Relaxed structures from a DFT study of these cases:
- (2,4-dimethylpentadienyl)(ethylcyclopentadienyl)ruthenium adsorbed on a full inhibitor layer of (dimethylamino)trimethylsilane (bound by SiMe3(NMe2) → SiC5H14N* + ½ H2; 1.9 per nm²) on bare Ru(0001)
- the reaction Ru(EtCp)(dmpd) → C14H19Ru* + H* (by C-H scission; Ru(EtCp)(dmpd) = (2,4-dimethylpentadienyl)(ethylcyclopentadienyl)ruthenium) at a full inhibitor layer of (dimethylamino)trimethylsilane (bound by SiMe3(NMe2) → SiC5H14N* + ½ H2; 1.9 per nm²) on bare Ru(0001)
- the reaction [C5H14NSi]* + Ru(EtCp)(dmpd) → dmpd* + [C5H14NSi]Ru(EtCp)* (Ru(EtCp)(dmpd) = (2,4-dimethylpentadienyl)(ethylcyclopentadienyl)ruthenium) at a full inhibitor layer of (dimethylamino)trimethylsilane (bound by SiMe3(NMe2) → SiC5H14N* + ½ H2; 1.9 per nm²) on bare Ru(0001)
- (2,4-dimethylpentadienyl)(ethylcyclopentadienyl)ruthenium adsorbed on a full inhibitor layer of (dimethylamino)trimethylsilane (bound by SiMe3(NMe2) → SiC5H14N* + ½ H2; 1.9 per nm²), less one molecule per cell, on bare Ru(0001)
- the reaction Ru(EtCp)(dmpd) → C14H19Ru* + H* (by C-H scission; Ru(EtCp)(dmpd) = (2,4-dimethylpentadienyl)(ethylcyclopentadienyl)ruthenium) at a full inhibitor layer of (dimethylamino)trimethylsilane (bound by SiMe3(NMe2) → SiC5H14N* + ½ H2; 1.9 per nm²), less one molecule per cell, on bare Ru(0001)

They can include metastable forms and reference structures, such as a clean host or a free molecule. Learned potentials proposed many of the starting structures, and made any amorphous part.

A slab (C29H62N3Ru101Si3), relaxed in r2SCAN+rVV10 with the first 50 atoms held:
198
Lattice="13.485 0 0 -6.7425 11.6784 0 0 0 30" pbc="T T F"
Ru 0 1.557 6
Ru 2.697 1.557 6
Ru 5.394 1.557 6
Ru 8.091 1.557 6
Ru 10.788 1.557 6
Ru -1.349 3.893 6
Ru 1.348 3.893 6
Ru 4.045 3.893 6
Ru 6.742 3.893 6
Ru 9.439 3.893 6
Ru -2.697 6.229 6
Ru 0 6.229 6
Ru 2.697 6.229 6
Ru 5.394 6.229 6
Ru 8.091 6.229 6
Ru -4.046 8.564 6
Ru -1.349 8.564 6
Ru 1.348 8.564 6
Ru 4.045 8.564 6
Ru 6.742 8.564 6
Ru -5.394 10.9 6
Ru -2.697 10.9 6
Ru 0 10.9 6
Ru 2.697 10.9 6
Ru 5.394 10.9 6
Ru 1.348 0.779 8.126
Ru 4.045 0.779 8.126
Ru 6.742 0.779 8.126
Ru 9.439 0.779 8.126
Ru 12.136 0.779 8.126
Ru 0 3.114 8.126
Ru 2.697 3.114 8.126
Ru 5.394 3.114 8.126
Ru 8.091 3.114 8.126
Ru 10.788 3.114 8.126
Ru -1.349 5.45 8.126
Ru 1.348 5.45 8.126
Ru 4.045 5.45 8.126
Ru 6.742 5.45 8.126
Ru 9.439 5.45 8.126
Ru -2.697 7.786 8.126
Ru 0 7.786 8.126
Ru 2.697 7.786 8.126
Ru 5.394 7.786 8.126
Ru 8.091 7.786 8.126
Ru -4.046 10.121 8.126
Ru -1.349 10.121 8.126
Ru 1.348 10.121 8.126
Ru 4.045 10.121 8.126
Ru 6.742 10.121 8.126
Ru 0.002 1.569 10.245
Ru 2.695 1.563 10.243
Ru 8.089 1.562 10.249
Ru 10.784 1.554 10.249
Ru 4.051 3.902 10.248
Ru 0.002 6.218 10.248
Ru 4.034 8.565 10.248
Ru 0.01 10.892 10.248
Ru 5.398 1.563 10.254
Ru -1.335 3.892 10.257
Ru 1.343 3.889 10.26
Ru 6.741 3.903 10.256
Ru 9.442 3.892 10.252
Ru -2.694 6.223 10.254
Ru 2.695 6.228 10.255
Ru 5.401 6.223 10.263
Ru 8.078 6.227 10.253
Ru -4.056 8.555 10.255
Ru -1.343 8.563 10.252
Ru 1.348 8.573 10.264
Ru 6.74 8.561 10.257
Ru -5.396 10.913 10.252
Ru -2.684 10.895 10.251
Ru 2.69 10.891 10.257
Ru 5.386 10.898 10.254
Ru 1.346 0.745 12.324
Ru 4.061 0.801 12.278
Ru 6.733 0.819 12.278
Ru 9.46 0.797 12.288
Ru 12.103 0.753 12.273
Ru 2.731 3.126 12.304
Ru 5.395 3.093 12.29
Ru 8.101 3.085 12.29
Ru 10.761 3.124 12.29
Ru 9.478 5.437 12.28
Ru -1.37 5.45 12.29
Ru 1.377 5.458 12.291
Ru 4.009 5.456 12.29
Ru -2.685 7.757 12.281
Ru 0.003 7.751 12.318
Ru 2.703 7.755 12.286
Ru 5.366 7.799 12.317
Ru 8.123 7.793 12.342
Ru -4.045 10.126 12.277
Ru -1.376 10.142 12.329
Ru 4.057 10.137 12.288
Ru 6.725 10.128 12.285
Ru -0.005 3.096 12.396
Ru 6.757 5.435 12.399
Ru 1.35 10.146 12.396
H 0.371 7.318 14.323
H 4.778 7.831 14.338
C 1.284 0.243 14.401
C -1.723 10.332 14.434
C 8.448 7.935 14.461
H 2.995 3.451 14.556
H 9.076 0.467 14.696
H 11.934 1.389 14.747
N -0.101 2.947 14.677
H 11.263 3.037 14.657
H 7.919 3.558 14.733
N 6.851 5.389 14.693
N 1.303 10.292 14.694
H -6.305 11.273 14.682
H -4.54 11.418 14.745
H 7.31 0.607 14.811
H 8.939 5.006 14.829
H -4.067 7.51 14.762
H -5.045 8.982 14.802
H -2.601 9.754 14.765
H -1.884 11.373 14.751
H 5.546 3.74 14.851
H 0.961 4.766 14.921
H -0.806 4.918 14.913
H 4.739 5.317 14.892
H 2.442 8.517 14.909
H 3.382 10.017 14.883
C 8.174 0.016 15.137
C 12.068 2.422 15.094
C 7.989 4.571 15.159
C 5.623 4.767 15.228
C -0.143 7.755 15.211
C 5.423 7.97 15.234
C 2.456 9.555 15.247
Si 1.189 1.835 15.329
C 0.031 4.301 15.258
Si 7.062 7.084 15.323
H -1.134 7.298 15.266
H 5.588 9.046 15.341
Si -0.269 9.611 15.298
C 2.788 2.793 15.418
H 3.631 2.099 15.491
H 0.453 7.37 16.046
H 4.787 7.638 16.063
H 8.261 0.075 16.232
H 11.96 2.455 16.185
H 2.794 3.439 16.303
H 7.988 4.489 16.256
H 5.64 4.733 16.328
H 2.459 9.585 16.348
H 0.005 4.27 16.356
H -3.06 6.164 16.588
C 0.723 1.468 17.121
C -0.379 10.021 17.141
H -0.113 0.769 17.196
C 7.365 6.958 17.176
H -0.491 11.092 17.325
C -2.467 5.683 17.351
H 10.093 3.658 17.514
H 8.331 6.547 17.473
H -1.284 9.541 17.53
H 1.585 0.997 17.603
H 7.322 7.978 17.573
H 0.469 2.36 17.699
H 6.585 6.387 17.69
H 0.466 9.657 17.733
C 10.864 4.348 17.823
H -0.956 7.247 17.913
H 1.748 5.804 18.033
C -1.346 6.249 18.046
H 1.707 4.111 18.524
C -1.6 4.084 18.781
C 1.704 5.137 18.898
C -0.801 5.26 18.926
H -3.427 8.536 19.175
H -1.456 3.155 19.314
H 2.61 5.284 19.488
Ru -2.892 5.773 19.491
C 0.45 5.412 19.732
H 8.201 4.253 19.783
C -3.783 7.713 19.79
H 8.624 7.669 19.855
C 8.609 5.195 20.143
H 7.906 6.013 20.082
H 0.497 6.429 20.133
H -1.374 8.74 20.368
H 0.418 4.736 20.591
C -2.954 7.392 20.907
H 9.575 2.93 21.186
C 9.531 5.073 21.227
C -1.778 8.262 21.263
C -3.122 6.167 21.62
H -0.981 7.699 21.75
C 9.761 3.742 21.89
H -2.093 9.06 21.942
H 10.779 3.644 22.272
H -2.382 5.953 22.387
H 9.069 3.612 22.727

A slab (C29H62N3Ru101Si3), relaxed in r2SCAN+rVV10 with the first 50 atoms held:
198
Lattice="13.485 0 0 -6.7425 11.6784 0 0 0 30" pbc="T T F"
Ru 0 1.557 6
Ru 2.697 1.557 6
Ru 5.394 1.557 6
Ru 8.091 1.557 6
Ru 10.788 1.557 6
Ru -1.349 3.893 6
Ru 1.348 3.893 6
Ru 4.045 3.893 6
Ru 6.742 3.893 6
Ru 9.439 3.893 6
Ru -2.697 6.229 6
Ru 0 6.229 6
Ru 2.697 6.229 6
Ru 5.394 6.229 6
Ru 8.091 6.229 6
Ru -4.046 8.564 6
Ru -1.349 8.564 6
Ru 1.348 8.564 6
Ru 4.045 8.564 6
Ru 6.742 8.564 6
Ru -5.394 10.9 6
Ru -2.697 10.9 6
Ru 0 10.9 6
Ru 2.697 10.9 6
Ru 5.394 10.9 6
Ru 1.348 0.779 8.126
Ru 4.045 0.779 8.126
Ru 6.742 0.779 8.126
Ru 9.439 0.779 8.126
Ru 12.136 0.779 8.126
Ru 0 3.114 8.126
Ru 2.697 3.114 8.126
Ru 5.394 3.114 8.126
Ru 8.091 3.114 8.126
Ru 10.788 3.114 8.126
Ru -1.349 5.45 8.126
Ru 1.348 5.45 8.126
Ru 4.045 5.45 8.126
Ru 6.742 5.45 8.126
Ru 9.439 5.45 8.126
Ru -2.697 7.786 8.126
Ru 0 7.786 8.126
Ru 2.697 7.786 8.126
Ru 5.394 7.786 8.126
Ru 8.091 7.786 8.126
Ru -4.046 10.121 8.126
Ru -1.349 10.121 8.126
Ru 1.348 10.121 8.126
Ru 4.045 10.121 8.126
Ru 6.742 10.121 8.126
Ru 0.007 1.567 10.25
Ru 2.693 1.566 10.238
Ru 5.396 1.57 10.242
Ru 8.098 1.56 10.246
Ru 4.046 3.893 10.248
Ru -2.687 6.22 10.247
Ru -1.338 8.561 10.242
Ru 4.044 8.566 10.25
Ru 6.735 8.557 10.24
Ru 0.007 10.887 10.249
Ru 5.384 10.894 10.244
Ru 10.784 1.56 10.251
Ru -1.338 3.888 10.255
Ru 1.347 3.886 10.26
Ru 6.742 3.903 10.255
Ru 9.44 3.89 10.251
Ru -0.001 6.228 10.252
Ru 2.696 6.227 10.257
Ru 5.402 6.232 10.261
Ru 8.078 6.23 10.253
Ru -4.058 8.569 10.254
Ru 1.342 8.569 10.263
Ru -5.382 10.907 10.251
Ru -2.697 10.885 10.253
Ru 2.688 10.894 10.255
Ru 12.128 0.745 12.294
Ru 1.306 0.753 12.335
Ru 4.041 0.77 12.298
Ru 6.723 0.807 12.289
Ru 9.447 0.806 12.292
Ru 2.721 3.12 12.293
Ru 5.359 3.133 12.284
Ru 8.115 3.093 12.291
Ru 10.761 3.109 12.293
Ru 4.025 5.445 12.294
Ru -1.315 5.466 12.29
Ru 1.355 5.472 12.296
Ru 9.47 5.456 12.298
Ru -2.692 7.799 12.3
Ru -0.005 7.762 12.299
Ru 2.714 7.768 12.295
Ru 5.373 7.804 12.295
Ru 8.136 7.755 12.342
Ru -4.044 10.117 12.301
Ru 4.046 10.085 12.287
Ru 6.758 10.113 12.302
Ru -1.345 10.173 12.34
Ru 0.009 3.14 12.406
Ru 6.706 5.438 12.411
Ru 1.377 10.098 12.412
C 0.039 0.204 14.027
C -1.171 11.569 14.011
H 6.334 0.77 14.13
C 9.2 6.914 14.052
H 12.388 0.438 14.151
H 9.584 5.82 14.164
H 4.649 0.345 14.441
H -3.442 7.494 14.487
H 6.848 10.857 14.454
N 0.026 3.074 14.721
N 6.719 5.438 14.75
H 8.718 0.492 14.846
H 6.511 3.342 14.819
H -1.666 4.326 14.829
N 1.327 10.144 14.753
H 3.269 10.96 14.836
H 11.442 2.595 14.859
H 8.191 3.902 14.867
H 1.924 4.011 14.915
H 0.536 5.11 14.945
H 3.06 1.949 14.95
H 4.712 4.821 14.951
H 4.934 6.576 14.954
H 1.173 8.04 14.972
H 6.146 8.61 14.968
H 2.822 8.673 14.973
H -1.155 8.105 15.063
C -1.34 3.355 15.219
C 7.177 4.113 15.224
C 2.269 11.184 15.224
Si 0.619 1.447 15.285
C 0.901 4.13 15.277
C 5.359 5.634 15.302
Si 7.826 6.773 15.3
C 1.799 8.863 15.32
Si -0.381 10.481 15.296
C 2.434 1.485 15.717
C 6.867 8.312 15.734
H 2.765 0.446 15.824
C -1.288 8.929 15.769
H 7.588 9.131 15.837
H -2.357 9.175 15.778
H -1.365 3.39 16.316
H 7.157 4.054 16.321
H 2.313 11.214 16.321
H 0.886 4.108 16.375
H 5.377 5.616 16.403
H 1.797 8.898 16.422
H 6.874 0.814 16.718
H 2.593 1.993 16.673
H 6.352 8.192 16.692
H 12.168 0.913 16.805
H 9.258 5.349 16.804
H -1.006 8.614 16.779
C -0.241 1.066 16.916
C 8.602 6.215 16.926
H -1.816 6.316 16.904
C -0.279 11.493 16.88
H 0.803 6.872 16.973
H 0.183 0.141 17.319
H 9.212 7.036 17.314
H -1.295 11.614 17.272
H 2.999 4.672 17.388
H -0.085 1.851 17.664
C -1.12 5.973 17.655
H 7.856 5.972 17.689
C 0.265 6.281 17.699
H 0.312 11 17.656
C 3.041 4.517 18.468
H 2.601 3.54 18.682
H 4.092 4.487 18.764
C -1.43 5.157 18.783
H -3.14 8.377 18.778
C 0.837 5.657 18.859
H -2.405 4.761 19.027
H 2.744 6.592 18.982
C 2.289 5.623 19.213
H -1.895 9.603 19.248
C -2.271 8.6 19.395
C -0.226 4.962 19.526
Ru -0.678 7.126 19.493
H 1.478 8.98 19.471
H -0.117 9.835 19.521
C 0.44 8.952 19.8
H 2.395 5.474 20.291
H 9.447 6.818 20.304
H -0.121 4.371 20.424
C -2.269 7.971 20.676
C 0.227 8.305 21.056
C -3.47 7.2 21.153
H 2.276 7.715 21.293
C -1.085 7.925 21.475
H -4.137 7.858 21.72
H -3.194 6.361 21.794
C 1.389 7.875 21.907
H -1.144 7.341 22.39
H 1.179 6.96 22.464
H 1.634 8.662 22.628

A slab (C15H42N3Ru100Si3), relaxed in r2SCAN+rVV10 with the first 50 atoms held:
163
Lattice="13.485 0 0 -6.7425 11.6784 0 0 0 25" pbc="T T F"
Ru 0 1.557 6
Ru 2.697 1.557 6
Ru 5.394 1.557 6
Ru 8.091 1.557 6
Ru 10.788 1.557 6
Ru -1.349 3.893 6
Ru 1.348 3.893 6
Ru 4.045 3.893 6
Ru 6.742 3.893 6
Ru 9.439 3.893 6
Ru -2.697 6.229 6
Ru 0 6.229 6
Ru 2.697 6.229 6
Ru 5.394 6.229 6
Ru 8.091 6.229 6
Ru -4.046 8.564 6
Ru -1.349 8.564 6
Ru 1.348 8.564 6
Ru 4.045 8.564 6
Ru 6.742 8.564 6
Ru -5.394 10.9 6
Ru -2.697 10.9 6
Ru 0 10.9 6
Ru 2.697 10.9 6
Ru 5.394 10.9 6
Ru 1.348 0.779 8.126
Ru 4.045 0.779 8.126
Ru 6.742 0.779 8.126
Ru 9.439 0.779 8.126
Ru 12.136 0.779 8.126
Ru 0 3.114 8.126
Ru 2.697 3.114 8.126
Ru 5.394 3.114 8.126
Ru 8.091 3.114 8.126
Ru 10.788 3.114 8.126
Ru -1.349 5.45 8.126
Ru 1.348 5.45 8.126
Ru 4.045 5.45 8.126
Ru 6.742 5.45 8.126
Ru 9.439 5.45 8.126
Ru -2.697 7.786 8.126
Ru 0 7.786 8.126
Ru 2.697 7.786 8.126
Ru 5.394 7.786 8.126
Ru 8.091 7.786 8.126
Ru -4.046 10.121 8.126
Ru -1.349 10.121 8.126
Ru 1.348 10.121 8.126
Ru 4.045 10.121 8.126
Ru 6.742 10.121 8.126
Ru 2.694 1.566 10.238
Ru 5.398 1.569 10.244
Ru 8.096 1.559 10.249
Ru 4.046 3.892 10.249
Ru -2.687 6.221 10.247
Ru -1.339 8.56 10.24
Ru 4.045 8.567 10.249
Ru 6.734 8.559 10.24
Ru 5.384 10.896 10.245
Ru 0.008 1.568 10.251
Ru 10.783 1.56 10.252
Ru -1.339 3.887 10.254
Ru 1.348 3.886 10.261
Ru 6.742 3.903 10.255
Ru 9.44 3.889 10.25
Ru -0.001 6.228 10.25
Ru 2.697 6.227 10.257
Ru 5.402 6.232 10.261
Ru 8.078 6.23 10.252
Ru -4.058 8.57 10.253
Ru 1.342 8.568 10.261
Ru -5.382 10.908 10.252
Ru -2.696 10.885 10.252
Ru 0.007 10.887 10.251
Ru 2.688 10.894 10.255
Ru 12.13 0.748 12.297
Ru 1.305 0.757 12.338
Ru 4.039 0.77 12.296
Ru 6.724 0.801 12.295
Ru 9.448 0.805 12.294
Ru 2.721 3.119 12.294
Ru 5.362 3.131 12.286
Ru 8.113 3.093 12.293
Ru 10.76 3.107 12.293
Ru 4.027 5.441 12.294
Ru -1.317 5.467 12.287
Ru 1.356 5.473 12.294
Ru 9.469 5.455 12.297
Ru -2.695 7.799 12.301
Ru -0.006 7.761 12.295
Ru 2.716 7.768 12.292
Ru 5.373 7.804 12.294
Ru 8.136 7.758 12.339
Ru -4.045 10.12 12.301
Ru 4.048 10.089 12.287
Ru 6.757 10.112 12.299
Ru -1.347 10.171 12.339
Ru 0.009 3.149 12.408
Ru 6.708 5.441 12.409
Ru 1.378 10.091 12.411
C 0.046 0.244 14.038
C 9.206 6.918 14.041
C -1.159 11.527 14.031
H 12.393 0.473 14.156
H 6.351 0.721 14.15
H 9.576 5.818 14.159
H 4.665 0.301 14.464
H -3.427 7.486 14.475
H 6.857 10.9 14.469
N 0.025 3.12 14.75
H 6.513 3.365 14.83
H -1.674 4.363 14.841
N 6.726 5.461 14.751
N 1.338 10.092 14.752
H 3.274 10.92 14.847
H 8.716 0.442 14.87
H 11.442 2.632 14.87
H 8.193 3.922 14.871
H 1.913 4.077 14.943
H 4.714 4.858 14.931
H 0.516 5.161 14.946
H 2.842 8.627 14.941
H 6.173 8.648 14.945
H 3.056 2.007 14.951
H 4.95 6.61 14.952
H -1.157 8.042 14.984
H 1.196 7.981 14.953
C -1.346 3.394 15.235
C 7.181 4.137 15.231
C 2.272 11.133 15.237
Si 0.621 1.49 15.297
C 0.887 4.191 15.297
C 5.365 5.662 15.296
Si 7.836 6.795 15.298
C 1.821 8.805 15.3
Si -0.371 10.41 15.295
C 2.438 1.538 15.721
C 6.882 8.342 15.718
C -1.262 8.831 15.733
H 2.775 0.501 15.823
H -2.329 9.072 15.802
H 7.611 9.153 15.829
H -1.381 3.427 16.332
H 7.165 4.083 16.328
H 2.314 11.149 16.335
H 0.872 4.184 16.398
H 5.373 5.636 16.396
H 1.833 8.825 16.401
H 2.601 2.044 16.677
H 6.356 8.228 16.671
H -0.936 8.458 16.708
H 6.88 0.698 16.783
H 12.17 0.928 16.801
H 9.291 5.409 16.812
C -0.239 1.075 16.92
C 8.621 6.264 16.925
C -0.289 11.378 16.909
H 0.18 0.136 17.295
H 9.219 7.1 17.301
H -1.311 11.504 17.281
H -0.081 1.832 17.693
H 7.883 6.022 17.695
H 0.278 10.861 17.688

A slab (C29H62N3Ru101Si3), relaxed in r2SCAN+rVV10 with the first 50 atoms held:
198
Lattice="13.485 0 0 -6.7425 11.6784 0 0 0 30" pbc="T T F"
Ru 0 1.557 6
Ru 2.697 1.557 6
Ru 5.394 1.557 6
Ru 8.091 1.557 6
Ru 10.788 1.557 6
Ru -1.349 3.893 6
Ru 1.348 3.893 6
Ru 4.045 3.893 6
Ru 6.742 3.893 6
Ru 9.439 3.893 6
Ru -2.697 6.229 6
Ru 0 6.229 6
Ru 2.697 6.229 6
Ru 5.394 6.229 6
Ru 8.091 6.229 6
Ru -4.046 8.564 6
Ru -1.349 8.564 6
Ru 1.348 8.564 6
Ru 4.045 8.564 6
Ru 6.742 8.564 6
Ru -5.394 10.9 6
Ru -2.697 10.9 6
Ru 0 10.9 6
Ru 2.697 10.9 6
Ru 5.394 10.9 6
Ru 1.348 0.779 8.126
Ru 4.045 0.779 8.126
Ru 6.742 0.779 8.126
Ru 9.439 0.779 8.126
Ru 12.136 0.779 8.126
Ru 0 3.114 8.126
Ru 2.697 3.114 8.126
Ru 5.394 3.114 8.126
Ru 8.091 3.114 8.126
Ru 10.788 3.114 8.126
Ru -1.349 5.45 8.126
Ru 1.348 5.45 8.126
Ru 4.045 5.45 8.126
Ru 6.742 5.45 8.126
Ru 9.439 5.45 8.126
Ru -2.697 7.786 8.126
Ru 0 7.786 8.126
Ru 2.697 7.786 8.126
Ru 5.394 7.786 8.126
Ru 8.091 7.786 8.126
Ru -4.046 10.121 8.126
Ru -1.349 10.121 8.126
Ru 1.348 10.121 8.126
Ru 4.045 10.121 8.126
Ru 6.742 10.121 8.126
Ru 2.692 1.556 10.231
Ru 10.788 1.555 10.244
Ru 1.344 3.901 10.234
Ru 4.045 3.894 10.229
Ru 9.44 3.892 10.249
Ru -1.339 8.566 10.238
Ru 4.039 8.564 10.25
Ru 6.753 8.554 10.241
Ru -5.385 10.895 10.244
Ru -0.01 10.891 10.196
Ru 8.093 1.547 10.262
Ru 0.001 1.573 10.257
Ru 5.375 1.552 10.265
Ru -1.342 3.905 10.25
Ru 6.74 3.896 10.254
Ru -2.693 6.229 10.254
Ru -0.003 6.222 10.25
Ru 2.706 6.236 10.253
Ru 5.412 6.224 10.258
Ru 8.081 6.228 10.28
Ru -4.049 8.558 10.264
Ru 1.352 8.576 10.251
Ru -2.699 10.912 10.26
Ru 2.687 10.891 10.268
Ru 5.391 10.894 10.254
Ru 1.304 0.735 12.296
Ru 6.722 0.778 12.292
Ru 9.47 0.824 12.336
Ru 12.176 0.767 12.273
Ru -0.019 3.103 12.339
Ru 5.353 3.112 12.274
Ru 8.116 3.097 12.279
Ru 10.772 3.116 12.264
Ru 2.697 3.169 12.283
Ru 9.455 5.443 12.275
Ru 1.392 5.463 12.291
Ru 4.028 5.452 12.27
Ru -2.67 7.814 12.276
Ru 0.013 7.778 12.285
Ru 2.69 7.77 12.289
Ru 5.386 7.771 12.283
Ru -4.03 10.106 12.323
Ru -1.376 10.101 12.348
Ru 6.776 10.13 12.265
Ru 6.747 5.381 12.41
Ru -1.336 5.479 12.383
Ru 8.055 7.757 12.395
Ru 4.103 10.103 12.358
Ru 4.026 0.787 12.497
Ru 1.391 10.093 12.491
H 2.576 1.633 13.268
C -0.061 10.824 13.725
H 6.771 0.324 14.013
H 7.441 2.883 14.353
H 9.595 1.489 14.463
C -0.224 2.821 14.457
H 5.232 3.398 14.491
H 1.885 5.852 14.489
N 4.192 10.095 14.535
H 10.053 5.606 14.648
C 7.848 7.657 14.562
Si 2.43 10.579 14.554
H 11.831 0.319 14.746
C 4.149 0.805 14.697
H -1.196 2.384 14.732
H 10.741 3.964 14.722
N -1.33 5.525 14.66
H 5.331 8.33 14.688
H -0.33 10.479 14.731
H 0.535 2.11 14.795
N 6.747 4.838 14.767
H 4.633 5.036 14.826
H -0.282 7.357 14.838
H -2.048 7.507 14.82
H 3.578 8.091 14.802
H 7.388 8.619 14.807
H 5.153 0.476 14.938
H 8.707 4.036 14.897
H 8.9 7.742 14.861
H 6.205 10.633 14.893
H 4.032 1.836 15.034
C 7.676 3.734 15.032
C 5.412 4.316 15.08
C -2.628 4.99 15.083
C 4.397 8.761 15.077
H -2.404 9.855 15.084
C 5.192 10.981 15.132
C 9.243 0.703 15.164
C -1.213 6.897 15.188
H -4.167 9.501 15.272
Si -0.065 4.414 15.351
C 1.59 5.275 15.381
C -3.579 11.607 15.371
H 8.247 1.006 15.486
H 2.37 4.521 15.534
C -3.366 10.195 15.463
Si 7.174 6.353 15.69
H 1.527 8.657 15.948
H 9.913 0.754 16.029
H 7.552 3.334 16.05
C 2.1 0.539 16.107
H 2.099 1.627 16.107
H 5.32 4.026 16.138
C 1.772 9.708 16.113
H -2.733 5.002 16.173
H 1.617 5.973 16.226
H 4.47 8.814 16.167
H 5.088 11.001 16.228
H 4.695 6.674 16.324
H -1.235 6.911 16.287
H 7.931 9.481 16.47
H 0.871 10.216 16.457
H 6.455 0.582 16.654
H 9.445 6.397 16.793
C 5.678 6.673 16.785
H 2.502 9.769 16.927
C 8.451 6.038 17.05
C -5.489 11.595 17.078
C -0.48 4.229 17.184
H 5.822 7.617 17.316
C -5.473 10.182 17.287
H -1.303 3.538 17.377
H 8.528 5.003 17.391
H -0.496 1.083 17.524
H 5.714 1.937 17.474
H 5.687 5.883 17.544
Ru -3.477 10.977 17.483
C 6.2 0.97 17.645
H 0.402 3.832 17.693
H -0.716 5.183 17.666
H -0.835 9.696 17.665
H 8.121 6.632 17.907
C 0.461 0.815 17.987
H 8.159 1.859 17.979
H 0.992 1.742 18.206
H 7.508 9.848 18.192
C 5.227 0.048 18.304
C -1.512 10.301 18.252
C 7.476 1.16 18.467
H 8 0.21 18.592
H 0.243 0.31 18.929
C -2.56 9.797 19.076
C 4.153 0.432 19.167
H -2.786 8.758 19.258
H 3.894 1.448 19.427
H 7.244 1.547 19.462
C -3.232 10.93 19.646
H -4.065 10.892 20.332
